Relaxed point defects in Ba5Nb2O10 (Cmc21)

Each is one defect in a periodic cell, named by the atoms that it adds and removes. Nearby atoms may have rearranged, and its site needn't be the most stable one. Unless it was free, the lattice is the bulk crystal's, which may come from another functional.

One interstitial Mg atom (Ba30MgNb12O60, charge +1, atomic moments summing to 0.8 μB), loosely relaxed in HSE06:
103
Lattice="-9.0668 -5.3011 0 9.0668 -5.3011 0 0 0 18.1957" pbc="T T T"
O 4.435 -2.847 0.149
O -1.719 -8.498 0.441
O 1.549 -8.022 0.427
O -4.736 -3.298 0.549
O -1.347 -2.47 0.581
O 1.17 -3.699 1.265
Ba -5.962 -6.87 1.935
Ba -0.464 -6.805 1.923
Ba 5.501 -6.94 1.984
O -3.089 -6.286 2.354
O -8.283 -5.374 2.578
O 3.546 -5.33 2.578
Ba 5.914 -3.556 2.841
Ba 2.623 -8.88 2.88
Mg 1.863 -4.5 2.91
Ba -0.291 -2.312 2.927
O 0.674 -5.62 4.121
O 6.741 -5.916 4.231
O 2.032 -2.951 4.233
O -5.727 -5.665 4.423
O -1.117 -7.879 4.468
O -4.263 -2.691 4.596
Ba -3.022 -5.423 4.813
O -1.47 -3.22 4.998
O 4.724 -2.884 4.989
O 1.665 -8.115 5.065
Ba 0.091 -10.34 5.196
Ba 3.327 -5.405 5.28
Nb 0.198 -6.938 5.451
Nb -2.766 -1.954 5.537
Nb 3.141 -1.906 5.474
O -1.107 -6.127 6.722
O 1.778 -1.115 6.742
O 5.031 -6.209 6.859
O -4.634 -6.333 6.988
O 1.47 -6.217 7.038
O -1.459 -1.137 6.987
O -0.053 -8.519 7.126
Ba -5.797 -3.521 7.082
O 3.027 -3.349 7.135
Ba -2.904 -8.664 7.202
Ba 0.088 -3.483 7.199
O -3.069 -3.301 7.233
Nb -5.976 -7.032 8.434
Nb 0.121 -6.983 8.438
Nb 6.144 -6.975 8.488
Ba -8.972 -5.249 9.133
Ba -2.906 -5.232 9.111
O -6.075 -5.245 9.161
Ba 3.081 -5.225 9.199
O 6.155 -5.193 9.221
O -1.48 -7.553 9.346
O -0.014 -5.241 9.283
O 1.559 -2.32 9.418
O -4.613 -7.748 9.528
O 1.466 -7.709 9.528
O 4.592 -7.525 9.46
O -1.541 -2.397 9.566
Ba -2.771 -8.903 11.166
Ba -5.834 -3.692 11.166
Ba 0.115 -3.662 11.297
O -0.271 -9.804 11.507
O -3.328 -4.551 11.517
O 2.539 -4.574 11.56
Ba 0.114 -7.189 11.91
Ba 3.023 -1.972 11.911
Ba -2.927 -1.93 11.943
O 5.82 -5.024 13.421
O -6.263 -5.047 13.509
O -1.6 -7.935 13.697
O 4.42 -7.921 13.732
O -4.359 -7.661 13.684
O -0.233 -5.035 13.69
O 1.667 -7.688 13.778
O 1.393 -2.597 13.834
O -1.33 -2.358 13.831
Ba -0.027 -10.579 13.957
Ba -3.027 -5.259 13.974
Ba 2.929 -5.291 13.989
Nb 5.982 -3.508 14.549
Nb 2.987 -8.824 14.62
Nb -0.036 -3.482 14.821
Ba -0.079 -7.078 15.937
O 4.542 -4.185 15.873
Ba 2.986 -1.753 15.931
O 1.497 -9.394 15.989
Ba 5.986 -7.047 15.97
O -4.871 -4.443 15.981
O 7.217 -4.445 15.953
O 1.235 -4.469 16.081
O -1.576 -3.964 16.097
O -2.94 -7.342 16.171
O 3.158 -7.342 16.273
O 0.252 -2.035 16.426
Nb 5.923 -3.635 17.472
Nb 2.86 -8.877 17.56
Nb -0.166 -3.622 17.737
Ba -3.18 -5.379 18.011
Ba 2.922 -5.245 17.977
O -0.504 -5.48 18.052
O -6.422 -5.414 18.122
Ba 8.997 -5.274 18.102
O 5.667 -5.413 18.154

One interstitial Mg atom (Ba30MgNb12O60), relaxed in HSE06:
103
Lattice="-9.0668 -5.3011 0 9.0668 -5.3011 0 0 0 18.1957" pbc="T T T"
Ba -3.063 -5.394 0.044
O -4.557 -2.782 0.05
Ba -8.937 -5.366 0.07
O -5.776 -5.331 0.085
O 1.579 -8.293 0.219
O -1.659 -7.889 0.316
O 0.246 -5.261 0.342
O 6.461 -5.245 0.319
O 4.548 -3.116 0.435
O 1.386 -2.682 0.351
O -1.458 -2.993 0.658
Ba 5.704 -6.976 2.003
Ba 0.289 -7.108 2.056
Ba -5.974 -6.97 2.264
O 3.112 -6.283 2.354
O -3.502 -5.966 2.506
O -8.059 -5.378 2.501
Ba -2.992 -8.577 2.689
Ba -6.009 -3.681 2.816
Ba 0.091 -3.386 2.906
O 6.439 -5.695 4.252
O 0.35 -5.554 4.31
O -1.206 -7.92 4.39
O -4.269 -2.784 4.546
O 4.429 -2.996 4.605
O 1.686 -2.637 4.677
O 1.562 -8.113 4.763
Ba 3.064 -5.332 4.801
O -1.515 -3.068 4.8
Ba -3.035 -5.387 4.925
Ba -8.685 -5.349 4.954
O -5.686 -5.472 5.079
Nb -2.86 -1.888 5.441
Nb 0.129 -7.034 5.467
Nb 3.173 -1.925 5.841
Ba 6.35 -3.869 6.177
O 4.814 -6.222 6.67
O -1.177 -6.173 6.755
Ba 3.122 -8.632 6.904
O -1.589 -1.031 6.855
O -0.141 -8.574 7.05
O 1.428 -6.405 6.985
Ba 0.144 -3.414 6.985
O 1.592 -1.055 7.07
O -3.106 -3.175 7.209
O -4.15 -7.085 7.285
O 2.823 -3.448 7.251
Nb -6.023 -6.958 8.446
Nb -0.037 -7.014 8.384
Nb 5.987 -6.781 8.365
Mg -3.378 -8.186 8.705
O 6.011 -4.847 8.805
O -5.628 -5.13 8.899
Ba 0.025 -10.579 9.008
Ba -2.921 -5.055 9.04
O -0.051 -5.249 9.163
Ba 2.879 -5.164 9.194
O -1.656 -7.546 9.376
O 1.277 -7.805 9.483
O 4.532 -7.284 9.48
O -1.723 -2.077 9.546
O 1.49 -2.159 9.634
O 4.293 -2.613 9.908
Ba -5.933 -3.77 11.004
Ba 0.015 -3.635 11.164
Ba 6.316 -3.93 11.378
O -0.362 -9.845 11.539
O -3.301 -4.471 11.493
O 2.222 -4.784 11.629
Ba 0.062 -7.186 11.934
Ba 2.947 -2.068 11.963
Ba -3.044 -2.038 11.96
O 3.871 -7.696 13.312
O -6.133 -5.07 13.387
O -2.063 -7.791 13.515
O -0.192 -5.174 13.728
O 5.999 -5.169 13.681
O 0.972 -2.492 13.663
O 1.149 -8.155 13.96
Ba -3.115 -5.318 13.972
Ba 8.993 -5.296 14.049
O -1.812 -2.854 14.016
O 4.237 -2.911 14.001
Ba 2.862 -5.297 14.051
Nb 2.87 -8.816 14.483
Nb -0.171 -3.568 14.727
Nb 5.908 -3.535 14.684
O -4.707 -4.116 15.756
O -1.651 -9.399 15.995
O 2.789 -7.334 16.044
O -7.288 -4.598 16.034
O 1.302 -4.184 16.048
Ba 5.985 -7.086 16.137
O -3.29 -7.347 16.196
Ba -0.071 -7.077 16.171
O 4.81 -4.572 16.217
Ba 2.921 -1.862 16.215
O -1.332 -4.485 16.289
O -0.271 -2.041 16.291
Nb -6.034 -3.657 17.402
Nb 6.055 -3.611 17.591
Nb -0.081 -3.562 17.68
Ba 2.946 -5.405 18.1

One interstitial N atom (Ba30NNb12O60, charge -3), loosely relaxed in r2SCAN:
103
Lattice="-9.0668 -5.3011 0 9.0668 -5.3011 0 0 0 18.1957" pbc="T T T"
O -0.084 -5.344 0.028
Ba 9.018 -5.327 0.043
O 5.805 -5.45 0.1
Ba 2.945 -5.253 0.118
O 4.504 -2.875 0.215
O -1.639 -8.37 0.449
O 1.466 -8.186 0.38
O 1.451 -2.905 0.38
O -1.479 -2.817 0.388
O -4.734 -3.505 0.664
Ba -5.83 -6.527 1.791
Ba 5.758 -7.138 2.126
Ba -0.37 -6.833 2.084
O -2.887 -6.071 2.324
O 3.311 -6.335 2.381
O -8.412 -5.643 2.466
Ba 2.625 -8.765 2.931
Ba 0.346 -3.1 2.949
Ba 5.702 -3.387 2.958
N 3.008 -3.186 3.498
O -1.201 -8.038 4.419
O -5.877 -5.63 4.415
O 0.138 -5.483 4.414
O 5.981 -5.535 4.441
O -1.779 -2.764 4.4
O -4.518 -2.736 4.777
Ba 3.041 -5.599 4.887
Ba -3.176 -5.29 4.936
O 1.524 -7.975 5.009
Ba -8.935 -5.234 5.082
Nb 3.051 -2.153 5.058
O -4.032 -7.719 5.173
O 1.058 -2.299 5.213
Nb -0.08 -7.006 5.533
Nb -2.97 -1.805 5.498
O -1.363 -6.25 6.891
O 3.022 -3.192 6.948
O -1.678 -0.995 6.898
O 4.71 -6.271 7.02
O -0.131 -8.575 7.144
O 1.288 -6.184 7.076
Ba -5.976 -3.532 7.076
O -2.941 -3.307 7.096
Ba -3.004 -8.771 7.182
Ba 0.003 -3.485 7.175
O -7.375 -5.856 7.298
O -4.659 -5.942 7.265
Nb -6.03 -6.872 8.274
Nb 6.01 -7.057 8.437
Nb 0.062 -7.059 8.471
Ba 3.038 -5.059 9.018
Ba -2.985 -5.295 9.154
Ba 9.044 -5.301 9.17
O -4.584 -7.861 9.387
O -0.053 -5.356 9.417
O 6.088 -5.354 9.37
O 1.576 -2.551 9.394
O 1.472 -7.813 9.483
O 4.604 -7.83 9.459
O -1.479 -7.699 9.488
O -1.543 -2.426 9.454
O -6.004 -5.49 9.73
Ba -6.024 -3.594 11.228
Ba -0.007 -3.627 11.168
Ba 6.021 -3.645 11.164
O 3.16 -4.653 11.544
O -0.08 -9.827 11.618
O -2.908 -4.499 11.621
Ba 3.026 -1.979 11.71
Ba -0.014 -7.235 11.868
Ba -3.015 -1.904 11.856
O -6.027 -5.068 13.533
O -0.022 -5.098 13.549
O -4.322 -7.786 13.649
O 6.103 -5.086 13.552
O 1.769 -7.692 13.656
O 1.422 -2.554 13.727
O -1.361 -2.477 13.73
O -1.517 -7.848 13.844
O 4.493 -7.786 13.809
Ba -3.015 -5.294 13.99
Ba 3.038 -5.312 13.964
Ba -0.011 -0.007 14.004
Nb -3.008 -8.803 14.615
Nb 3.045 -8.816 14.619
Nb 0.004 -3.525 14.614
O 1.542 -9.323 15.862
O 4.652 -4.284 15.927
Ba 0.033 -7.067 16.028
Ba 6.059 -7.042 15.97
O -4.72 -4.299 16.01
O 1.331 -4.299 16.006
O -1.4 -4.239 15.989
Ba 3.025 -1.931 15.96
O 7.335 -4.399 16.06
O -2.977 -7.335 16.214
O 0.01 -1.98 16.21
O 3.138 -7.262 16.363
Nb 2.926 -8.88 17.567
Nb 6.004 -3.672 17.558
Nb -0.024 -3.506 17.575
O -6.495 -5.452 17.806
Ba -2.956 -5.338 18.034

One interstitial N atom (Ba30NNb12O60, charge -1), loosely relaxed in r2SCAN:
103
Lattice="-9.0668 -5.3011 0 9.0668 -5.3011 0 0 0 18.1957" pbc="T T T"
O 0.022 -5.459 0.021
O -5.97 -5.449 0.016
Ba 0.021 -0.028 0.01
O 6.041 -5.445 0.053
O -1.545 -8.262 0.392
O 1.58 -8.265 0.365
O -4.552 -3.02 0.39
O 4.59 -3.026 0.405
O -1.432 -3.006 0.488
O 1.501 -3.028 0.452
Ba 5.921 -6.959 2.104
Ba -5.945 -6.912 2.094
Ba 0.047 -6.877 2.062
O -3.039 -6.095 2.444
O 3 -6.109 2.434
O 8.304 -5.743 2.513
N 0.761 -0.47 2.524
Ba 2.937 -8.759 2.81
Ba -2.927 -8.731 2.808
Ba 0.033 -3.06 2.851
O 0 -5.462 4.404
O 5.912 -5.495 4.521
O -5.911 -5.49 4.558
O -1.381 -8.039 4.716
O 1.432 -8.007 4.725
O -4.431 -2.8 4.697
O -1.644 -2.766 4.731
O 4.453 -2.79 4.686
O 1.661 -2.82 4.807
Ba -3.011 -5.283 4.873
Ba 3.027 -5.289 4.871
Ba 0.032 -10.492 4.998
Nb 0.014 -6.981 5.533
Nb -5.986 -7.079 5.576
Nb 6.011 -7.067 5.567
O -1.337 -6.27 6.941
O 7.38 -6.274 6.948
O 1.351 -6.237 6.938
Ba -3.012 -8.783 6.965
Ba 3.041 -8.796 6.967
O -7.358 -6.286 6.98
O -4.63 -6.328 6.986
O 4.657 -6.332 6.984
Ba 0.016 -3.45 7
O 0.034 -8.583 7.176
O -3.025 -3.296 7.202
O 3.096 -3.295 7.226
Nb -6.015 -7.009 8.507
Nb 0.018 -7.022 8.473
Nb 6.056 -7.011 8.497
Ba 0.017 -10.576 9.09
Ba -2.993 -5.276 9.089
Ba 3.025 -5.283 9.085
O -6 -5.189 9.207
O 0.021 -5.209 9.202
O 6.067 -5.191 9.199
O -1.444 -7.645 9.535
O 1.49 -7.646 9.52
O -1.525 -2.341 9.527
O 1.568 -2.328 9.543
O -4.566 -7.624 9.601
O 4.608 -7.62 9.589
Ba -6.023 -3.677 11.187
Ba 0.041 -3.709 11.193
Ba 6.075 -3.677 11.183
O 0.035 -9.876 11.562
O -2.942 -4.58 11.571
O 2.897 -4.576 11.565
Ba 0.029 -7.268 11.908
Ba -2.958 -1.993 11.917
Ba 3.016 -1.974 11.919
O -6.009 -5.12 13.519
O 6.06 -5.117 13.513
O 0.013 -5.121 13.554
O 4.423 -7.831 13.733
O -4.403 -7.857 13.754
O -1.613 -7.845 13.766
O 1.642 -7.849 13.774
O -1.374 -2.538 13.821
O 1.398 -2.526 13.805
Ba -2.991 -5.364 14.008
Ba 3.031 -5.364 14.001
Ba 0.022 -0.059 14.014
Nb -6.012 -3.569 14.618
Nb 6.058 -3.573 14.626
Nb 0.021 -3.58 14.665
O -1.649 -9.636 15.998
O -7.371 -4.351 15.993
O 4.704 -4.353 15.996
O -4.642 -4.315 15.978
O -1.342 -4.333 16.04
O 1.391 -4.326 16.021
Ba 0.024 -7.181 16.074
Ba -3.005 -1.866 16.071
Ba 3.042 -1.881 16.072
O -3.032 -7.348 16.241
O 3.059 -7.344 16.233
O 0.017 -2.045 16.304
Nb -6.024 -3.634 17.547
Nb 0.02 -3.609 17.607
Nb 6.061 -3.635 17.561
Ba -3 -5.377 18.172
Ba 3.026 -5.371 18.164

One interstitial N atom (Ba30NNb12O60, charge +1, atomic moments summing to 1.4 μB), loosely relaxed in r2SCAN:
103
Lattice="-9.0668 -5.3011 0 9.0668 -5.3011 0 0 0 18.1957" pbc="T T T"
Ba -3.002 -5.326 0.004
Ba -0.011 -0.016 0.031
O 0.075 -5.348 0.123
O -5.946 -5.32 0.237
O 6.075 -5.327 0.154
O -1.512 -8.198 0.331
O 1.544 -8.224 0.417
O -1.488 -2.946 0.369
O 1.466 -2.872 0.36
O -4.587 -2.821 0.393
O 4.623 -2.85 0.418
Ba -6.084 -7.002 2.078
Ba 0.013 -6.859 2.137
Ba 6.164 -6.912 2.094
O -0.241 -0.796 2.445
O -2.621 -5.979 2.467
O 2.739 -5.939 2.471
Ba -2.926 -8.592 2.795
Ba 3.019 -8.551 2.796
Ba -0.022 -3.44 2.799
O -6.035 -5.478 4.35
O 6.067 -5.47 4.45
O 0.029 -5.458 4.597
O -4.401 -2.735 4.65
O 1.629 -2.73 4.611
O 4.414 -2.729 4.572
O -1.39 -8.053 4.745
O 1.397 -8.081 4.722
O -1.618 -2.776 4.693
Ba -0.007 -10.576 4.846
Ba -2.961 -5.261 4.909
Ba 3.011 -5.239 4.906
Nb -6.035 -7.014 5.47
Nb 6.057 -7.034 5.534
Nb 0.023 -7.064 5.611
Ba -3.045 -8.773 6.919
Ba 3.064 -8.75 6.94
O -7.388 -6.254 6.851
O -4.67 -6.28 6.859
O 4.723 -6.252 6.924
Ba 0.016 -3.526 6.926
O -1.617 -1.009 6.909
O -1.342 -6.302 7.019
O 1.393 -6.329 7.008
O 3.041 -3.271 7.09
O -0.011 -8.594 7.207
O -3.048 -3.271 7.168
Nb -6.002 -6.991 8.409
Nb 6.05 -7 8.477
Nb 0.003 -7.049 8.555
Ba 0.017 -0.054 8.782
Ba 3.005 -5.259 9.045
Ba -2.985 -5.266 9.08
O -5.992 -5.183 9.109
O 6.143 -5.178 9.15
O 0.044 -5.233 9.252
O 1.567 -2.309 9.411
O -4.556 -7.638 9.462
O 4.57 -7.534 9.544
O -1.571 -2.389 9.524
O 1.449 -7.713 9.61
O -1.419 -7.657 9.682
Ba 0.17 -3.603 11.15
Ba -5.871 -3.703 11.184
Ba 5.909 -3.669 11.16
N -8.415 -5.208 11.54
O 2.859 -4.472 11.521
O 8.455 -5.052 11.582
O -3.365 -4.59 11.556
Ba -2.961 -1.962 11.939
Ba 3.027 -1.855 11.913
Ba 0.064 -7.153 11.969
O -0.004 -5.101 13.493
O -1.77 -7.86 13.569
O 5.973 -5.134 13.566
O 4.231 -7.756 13.66
O -5.998 -5.138 13.662
O 1.279 -2.491 13.715
O 4.503 -2.649 13.831
O 1.398 -8.081 13.878
O -1.542 -2.645 13.885
Ba -3.052 -5.324 14.024
Ba 3.038 -5.256 13.997
Ba 0.028 -0.081 14.333
Nb -0.024 -3.572 14.626
Nb 6.014 -3.546 14.613
Nb 2.998 -8.827 14.658
O -1.666 -9.584 16.006
O 1.363 -4.267 15.993
O -4.67 -4.236 16.038
O -7.356 -4.418 16.145
O -1.315 -4.394 16.059
O 4.704 -4.343 16.077
Ba -3.086 -1.817 16.149
Ba 3.042 -1.815 16.134
O -3.036 -7.301 16.187
O 2.938 -7.309 16.228
Ba -0.018 -7.117 16.183
O -0.049 -1.989 16.23
Nb -6.048 -3.573 17.598
Nb -0.006 -3.575 17.555
Nb 6.049 -3.563 17.555
Ba 3.006 -5.326 18.189

One interstitial N atom (Ba30NNb12O60, charge +3), loosely relaxed in r2SCAN:
103
Lattice="-9.0668 -5.3011 0 9.0668 -5.3011 0 0 0 18.1957" pbc="T T T"
Ba -3.035 -5.115 0.049
O -0.048 -5.334 0.073
O 1.515 -8.083 0.224
O 1.503 -2.913 0.17
O -1.472 -2.776 0.152
O -5.918 -5.142 0.318
O 4.44 -7.832 0.373
O 4.579 -2.798 0.442
O -1.906 -9.314 0.798
Ba 6.541 -6.521 1.936
Ba -0.242 -7.159 2.013
Ba 2.641 -1.622 2.112
O 4.093 -5.237 2.262
O 0.108 -0.888 2.309
O -2.459 -5.929 2.381
O 2 -5.587 2.401
N 2.947 -4.745 2.483
Ba 3.195 -8.603 2.837
Ba -0.127 -3.603 2.784
Ba -3.262 -8.384 2.985
O -2.136 -2.826 4.141
O 1.153 -8.09 4.291
O -5.861 -5.445 4.401
O 6.289 -5.389 4.376
O 0.069 -5.4 4.648
O 1.463 -2.503 4.689
Ba -0.004 -10.593 4.847
O -1.587 -7.808 4.804
O 4.223 -7.47 4.768
O 4.255 -2.872 4.862
Ba -2.925 -5.312 4.989
Ba 2.973 -5.151 5.308
Nb 5.989 -6.986 5.377
Nb 0.039 -7.1 5.515
Nb -6.104 -6.949 5.578
O -1.561 -1.21 6.709
O 1.488 -6.497 6.918
O -3.188 -3.268 6.887
Ba -2.959 -8.75 7.05
O -0.064 -8.598 7.043
O -4.639 -6.384 6.95
O -7.308 -6.141 6.999
O -1.19 -6.118 7.045
O 4.884 -6.001 6.968
Ba 0.01 -3.524 7.012
Ba -6.003 -3.51 7.087
O 2.789 -3.288 7.225
Nb -2.952 -1.74 8.317
Nb -5.974 -7.07 8.529
Nb 0.08 -7.023 8.454
Ba -8.984 -5.259 9.049
Ba -2.996 -5.263 9.021
O -5.806 -5.273 9.231
Ba 3.152 -5.3 9.158
O 6.402 -5.35 9.195
O -1.513 -2.65 9.232
O 0.389 -5.33 9.346
O 1.474 -7.942 9.441
O -4.493 -7.839 9.43
O 4.639 -7.656 9.369
O -1.427 -7.592 9.477
O 1.691 -2.258 9.756
Ba 6.257 -3.791 11.147
Ba -0.037 -3.599 11.104
Ba -5.827 -3.745 11.159
O -0.312 -9.946 11.535
O -3.203 -4.523 11.51
O 3.741 -4.768 11.59
Ba 0.107 -7.331 11.79
Ba -3.007 -1.883 11.782
Ba 3.377 -2.112 11.95
O 0.122 -5.194 13.446
O 1.472 -2.608 13.546
O -5.883 -5.226 13.609
O -1.338 -2.663 13.609
O 1.673 -8.028 13.666
O 4.515 -7.91 13.741
O -1.655 -7.802 13.705
O 6.199 -5.208 13.719
Ba -2.968 -5.282 13.92
Ba 0.149 -0.113 13.871
Ba 3.195 -5.369 13.952
O 4.618 -2.77 14.268
Nb 0.113 -3.591 14.477
Nb -5.97 -3.594 14.602
Nb -2.789 -8.925 14.69
Ba 0.123 -7.038 15.878
O 1.424 -4.364 15.904
O -1.271 -4.338 15.897
Ba -2.906 -1.948 15.855
O -7.249 -4.4 16.029
O 0.096 -2.028 16.036
O -1.498 -9.508 16.111
O 2.994 -7.28 16.086
Ba -6.112 -6.997 16.074
O -4.597 -4.218 16.099
O 5.001 -4.626 16.445
O -2.726 -7.21 16.53
Nb -0.019 -3.592 17.427
Nb 3.098 -8.757 17.559
Nb -3.075 -8.737 17.597
Ba 2.857 -5.359 17.851
Ba -8.865 -5.346 17.977

One interstitial N atom (Ba30NNb12O60, charge -2, atomic moments summing to 0.7 μB), loosely relaxed in r2SCAN:
103
Lattice="-9.0668 -5.3011 0 9.0668 -5.3011 0 0 0 18.1957" pbc="T T T"
O -0.095 -5.352 0.029
Ba -0.019 -0.011 0.02
O 5.846 -5.433 0.088
Ba 2.968 -5.293 0.051
O 4.525 -2.881 0.285
O 1.508 -8.149 0.358
O 1.492 -2.948 0.41
O -1.418 -2.802 0.442
O -1.616 -8.36 0.456
O -4.677 -3.344 0.565
Ba -5.857 -6.549 1.909
Ba 5.794 -7.07 2.11
Ba -0.31 -6.842 2.068
O -2.984 -6.063 2.348
O 3.305 -6.234 2.394
O -8.42 -5.67 2.46
Ba 2.726 -8.688 2.895
Ba 5.755 -3.396 2.884
Ba 0.309 -3.116 2.916
N 2.958 -3.098 3.771
O -1.269 -7.991 4.432
O 0.099 -5.445 4.413
O -1.778 -2.779 4.389
O 6.051 -5.503 4.452
O -5.946 -5.466 4.604
O -4.513 -2.701 4.743
O 1.487 -7.955 4.915
Ba 3.048 -5.527 4.94
Ba -3.136 -5.292 4.896
Ba 0.078 -10.496 5.01
O -4.173 -7.76 5.036
O 1.07 -2.295 5.151
Nb 2.999 -1.934 5.402
Nb -0.08 -6.981 5.514
Nb -2.962 -1.795 5.487
O -1.374 -6.252 6.886
O -1.645 -1.053 6.888
O 4.735 -6.253 6.999
O 1.286 -6.21 7.037
Ba -5.984 -3.593 6.976
O 2.971 -3.254 7.03
Ba -3.04 -8.747 7.135
O -0.123 -8.589 7.11
O -4.684 -6.161 7.148
O -2.992 -3.328 7.081
O -7.321 -5.995 7.202
Ba 0.001 -3.486 7.157
Nb 6.012 -7.065 8.429
Nb -6.034 -6.93 8.419
Nb 0.047 -7.073 8.453
Ba 3.029 -5.148 9.045
Ba -2.986 -5.295 9.114
Ba 9.027 -5.304 9.107
O 6.114 -5.34 9.311
O -4.589 -7.89 9.416
O -0.023 -5.346 9.367
O 1.556 -2.512 9.445
O -1.54 -2.444 9.43
O 1.452 -7.829 9.479
O 4.6 -7.795 9.478
O -1.496 -7.692 9.457
O -5.937 -5.453 9.694
Ba -0.047 -3.668 11.187
Ba 6.05 -3.688 11.173
Ba -6.035 -3.55 11.23
O -0.195 -9.853 11.572
O 3.141 -4.666 11.55
O -2.768 -4.53 11.592
Ba 3.025 -2.003 11.789
Ba -0.05 -7.236 11.863
Ba -2.975 -1.915 11.861
O -6.049 -5.089 13.492
O 1.741 -7.74 13.63
O -0.022 -5.11 13.57
O 6.07 -5.105 13.568
O -4.335 -7.785 13.68
O 1.424 -2.555 13.743
O -1.536 -7.855 13.835
O 4.481 -7.838 13.754
O -1.355 -2.476 13.757
Ba -3.004 -5.301 13.988
Ba 3.038 -5.339 13.981
Ba -0.02 -0.016 13.986
Nb -3.012 -8.821 14.624
Nb -6.035 -3.544 14.594
Nb 0.011 -3.536 14.634
O 1.554 -9.384 15.872
Ba 0.024 -7.089 16.024
Ba 6.056 -7.058 15.972
O -4.728 -4.324 15.983
O 1.335 -4.316 16.017
O 4.648 -4.27 15.959
O -1.401 -4.215 16.009
Ba 3.025 -1.906 15.992
O 7.345 -4.389 16.053
O -2.973 -7.328 16.23
O 0.044 -1.98 16.24
O 3.128 -7.279 16.282
Nb 2.949 -8.87 17.537
Nb 6.009 -3.642 17.564
Nb 0 -3.509 17.592
O -6.406 -5.43 17.906
Ba -2.972 -5.324 18.057

One interstitial N atom (Ba30NNb12O60, atomic moments summing to 0.7 μB), loosely relaxed in r2SCAN:
103
Lattice="-9.0668 -5.3011 0 9.0668 -5.3011 0 0 0 18.1957" pbc="T T T"
Ba -3.007 -5.319 0.016
Ba 3.004 -5.323 -0.001
O 0.143 -5.333 0.134
O -5.831 -5.336 0.241
O 6.125 -5.331 0.155
O -1.515 -8.173 0.308
O 1.464 -2.822 0.311
O -1.485 -2.965 0.371
O -4.591 -2.807 0.424
O 1.54 -8.299 0.463
O 4.621 -2.91 0.481
Ba -6.11 -7.002 2.079
Ba 0.03 -6.869 2.134
Ba 6.178 -6.916 2.095
O -0.212 -0.799 2.436
O -2.557 -5.96 2.469
O 2.701 -5.934 2.472
Ba -2.908 -8.593 2.794
Ba 3.03 -8.563 2.805
Ba -0.019 -3.458 2.793
O -6.037 -5.481 4.349
O 6.052 -5.472 4.44
O 4.425 -2.723 4.54
O 0.033 -5.475 4.581
O -4.365 -2.767 4.628
O 1.648 -2.743 4.593
O -1.361 -8.091 4.739
O 1.412 -8.099 4.731
O -1.588 -2.755 4.69
Ba 0.001 -10.588 4.867
Ba -2.943 -5.257 4.909
Ba 3.013 -5.229 4.903
Nb -6.021 -7.02 5.465
Nb 6.061 -7.034 5.529
Nb 0.033 -7.071 5.61
O -7.379 -6.28 6.843
O -4.651 -6.298 6.839
Ba -3.017 -8.774 6.926
Ba 3.06 -8.746 6.949
O 4.701 -6.295 6.894
Ba 0.03 -3.498 6.929
O -1.635 -0.994 6.915
O -1.35 -6.329 6.984
O 1.405 -6.329 6.985
O 3.064 -3.288 7.073
O 0.011 -8.597 7.234
O -3.019 -3.284 7.154
Nb -6.003 -7.006 8.399
Nb 0.009 -7.033 8.549
Nb 6.062 -7.01 8.467
Ba 3.031 -5.265 9.041
Ba 0.029 -0.046 8.963
Ba -2.994 -5.271 9.083
O -5.966 -5.195 9.073
O 0.027 -5.186 9.147
O 6.069 -5.184 9.126
O 1.572 -2.332 9.4
O -4.565 -7.653 9.465
O 4.575 -7.572 9.513
O -1.571 -2.381 9.533
O 1.468 -7.64 9.612
O -1.431 -7.603 9.665
Ba 0.179 -3.693 11.141
Ba -5.906 -3.723 11.171
Ba 5.969 -3.676 11.159
O -0.685 -10.149 11.54
O 2.774 -4.492 11.518
N 0.7 -10.173 11.576
O -3.38 -4.62 11.555
Ba -2.959 -1.976 11.921
Ba 2.997 -1.846 11.899
Ba 0.075 -7.356 12.009
O -0.009 -5.127 13.498
O 4.212 -7.75 13.642
O 5.937 -5.133 13.56
O -1.806 -7.819 13.654
O -6.027 -5.133 13.689
O 1.219 -2.482 13.665
O 4.457 -2.661 13.848
O -1.604 -2.702 13.902
Ba -3.053 -5.336 14.014
Ba 2.996 -5.271 13.983
O 1.408 -7.98 14.05
Ba 0.033 -0.031 14.203
Nb -0.043 -3.578 14.606
Nb 5.976 -3.563 14.624
Nb 3.02 -8.819 14.682
O -1.68 -9.573 15.991
O -4.637 -4.203 16.037
O 1.369 -4.242 15.97
O -1.297 -4.444 16.073
O 4.698 -4.372 16.103
Ba 3.008 -1.788 16.115
O -3.103 -7.299 16.222
Ba -0.055 -7.107 16.186
O -7.322 -4.463 16.185
O -0.091 -1.998 16.203
Ba -3.081 -1.806 16.15
O 2.967 -7.31 16.287
Nb -0.008 -3.576 17.533
Nb -6.047 -3.582 17.617
Nb 6.033 -3.558 17.561
Ba -0.035 -0.028 18.192
